Relaxed crystal structures

TmVO3 (Pnma), relaxed in r2SCAN+U:
{"group": "Pnma", "cell": {"a": 5.566, "b": 7.488, "c": 5.223}, "sites": [["Tm", "4c", 0.0742, 0.25, 0.4745], ["V", "4a", 0, 0, 0], ["O", "4c", 0.4556, 0.25, 0.6237], ["O", "8d", 0.1991, 0.5622, 0.6826]]}

VSbO4 (I41md), relaxed in r2SCAN+U:
{"group": "I4_1md", "cell": {"a": 6.524, "c": 6.222}, "sites": [["V", "4a", 0, 0, 0], ["Sb", "4a", 0, 0, 0.5138], ["O", "8b", 0, 0.302, 1.0022], ["O", "8b", 0, 0.3077, 0.5135]]}

FeVO4 (I41md), relaxed in r2SCAN+U:
{"group": "I4_1md", "cell": {"a": 6.432, "c": 5.841}, "sites": [["Fe", "4a", 0, 0, 0], ["V", "4a", 0, 0, 0.5088], ["O", "8b", 0, 0.3051, 0.9758], ["O", "8b", 0, 0.304, 0.5127]]}

MnVO4 (Cm), relaxed in r2SCAN+U:
{"group": "Cm", "cell": {"a": 8.968, "b": 6.396, "c": 5.721, "beta": 129.38}, "sites": [["Mn", "2a", 0, 0, 0], ["Mn", "2a", 0.4797, 0, 0.2317], ["V", "2a", 0.038, 0, 0.5323], ["V", "2a", 0.5152, 0, 0.7436], ["O", "2a", 0.2814, 0, 0.7735], ["O", "2a", 0.3154, 0, 0.3284], ["O", "2a", 0.6439, 0, 0.1349], ["O", "2a", 0.6813, 0, 0.6964], ["O", "4b", 0.4879, 0.3124, 0.2509], ["O", "4b", 0.4896, 0.3072, 0.7273]]}

Cu2V2O7 (Fdd2), relaxed in r2SCAN+U:
{"group": "Fdd2", "cell": {"a": 20.53, "b": 8.586, "c": 6.377}, "sites": [["Cu", "16b", 0.1649, 0.3682, 0.7545], ["V", "16b", 0.1998, 0.4044, 0.2357], ["O", "16b", 0.2479, 0.5567, 0.2758], ["O", "16b", 0.1437, 0.441, 0.0322], ["O", "16b", 0.1616, 0.3488, 0.4582], ["O", "8a", 0.25, 0.25, 0.1537]]}

MnVO3 (Cc), relaxed in r2SCAN+U:
{"group": "Cc", "cell": {"a": 9.031, "b": 5.119, "c": 5.412, "beta": 123.17}, "sites": [["Mn", "4a", 0.287, 0.24, 0.861], ["V", "4a", 0.016, 0.2587, 0.0241], ["O", "4a", 0.9222, 0.4559, 0.2145], ["O", "4a", 0.0373, 0.9365, 0.2229], ["O", "4a", 0.2322, 0.369, 0.225]]}

RuVO4 (Cc), relaxed in r2SCAN+U:
{"group": "Cc", "cell": {"a": 5.663, "b": 9.336, "c": 5.501, "beta": 122.05}, "sites": [["Ru", "4a", 0, 0.8797, 0], ["V", "4a", 0.4878, 0.8798, 0.0385], ["O", "4a", 0.1536, 0.0238, 0.2909], ["O", "4a", 0.86, 0.7298, 0.7113], ["O", "4a", 0.6256, 0.0252, 0.2977], ["O", "4a", 0.3131, 0.7156, 0.6839]]}

Co2V2O7 (Fdd2), relaxed in r2SCAN+U:
{"group": "Fdd2", "cell": {"a": 19.74, "b": 8.657, "c": 6.659}, "sites": [["Co", "16b", 0.1567, 0.3992, 0.7545], ["V", "16b", 0.197, 0.4014, 0.2508], ["O", "16b", 0.2477, 0.548, 0.3034], ["O", "16b", 0.1415, 0.4516, 0.0642], ["O", "16b", 0.1547, 0.3386, 0.4652], ["O", "8a", 0.25, 0.25, 0.1665]]}

Ni2V2O7 (Fdd2), relaxed in r2SCAN+U:
{"group": "Fdd2", "cell": {"a": 19.683, "b": 8.77, "c": 6.545}, "sites": [["Ni", "16b", 0.1555, 0.3972, 0.7545], ["V", "16b", 0.1973, 0.3975, 0.2423], ["O", "16b", 0.2487, 0.5411, 0.2899], ["O", "16b", 0.1416, 0.4474, 0.0511], ["O", "16b", 0.1549, 0.3351, 0.46], ["O", "8a", 0.25, 0.25, 0.1508]]}

FeVO4 (Cc), relaxed in r2SCAN+U:
{"group": "Cc", "cell": {"a": 5.852, "b": 9.202, "c": 5.531, "beta": 122.63}, "sites": [["Fe", "4a", 0, 0.8863, 0], ["V", "4a", 0.5037, 0.8777, 0.0442], ["O", "4a", 0.1635, 0.9691, 0.7974], ["O", "4a", 0.3551, 0.7746, 0.1837], ["O", "4a", 0.8025, 0.7827, 0.1539], ["O", "4a", 0.6313, 0.0204, 0.2883]]}

FeVO4 (P21), relaxed in r2SCAN+U:
{"group": "P2_1", "cell": {"a": 5.499, "b": 4.979, "c": 4.454, "beta": 92.03}, "sites": [["Fe", "2a", 0.9216, 0.25, 0.7551], ["V", "2a", 0.3895, 0.2141, 0.2505], ["O", "2a", 0.1431, 0.4288, 0.0287], ["O", "2a", 0.1456, 0.1008, 0.4678], ["O", "2a", 0.6165, 0.4515, 0.9959], ["O", "2a", 0.6222, 0.1166, 0.4986]]}

CrVO4 (Cc), relaxed in r2SCANh:
{"group": "Cc", "cell": {"a": 5.754, "b": 9.07, "c": 5.46, "beta": 122.92}, "sites": [["Cr", "4a", 0, 0.8824, 0], ["V", "4a", 0.5056, 0.8779, 0.0491], ["O", "4a", 0.1696, 0.9705, 0.8056], ["O", "4a", 0.3554, 0.7743, 0.194], ["O", "4a", 0.8158, 0.7848, 0.1705], ["O", "4a", 0.6408, 0.0219, 0.3026]]}

FeVO4 (Cc), relaxed in r2SCANh:
{"group": "Cc", "cell": {"a": 5.819, "b": 9.18, "c": 5.512, "beta": 122.55}, "sites": [["Fe", "4a", 0, 0.8878, 0], ["V", "4a", 0.5034, 0.8774, 0.0445], ["O", "4a", 0.1605, 0.9689, 0.7951], ["O", "4a", 0.3544, 0.7753, 0.1827], ["O", "4a", 0.8002, 0.7831, 0.1503], ["O", "4a", 0.6299, 0.0203, 0.2843]]}
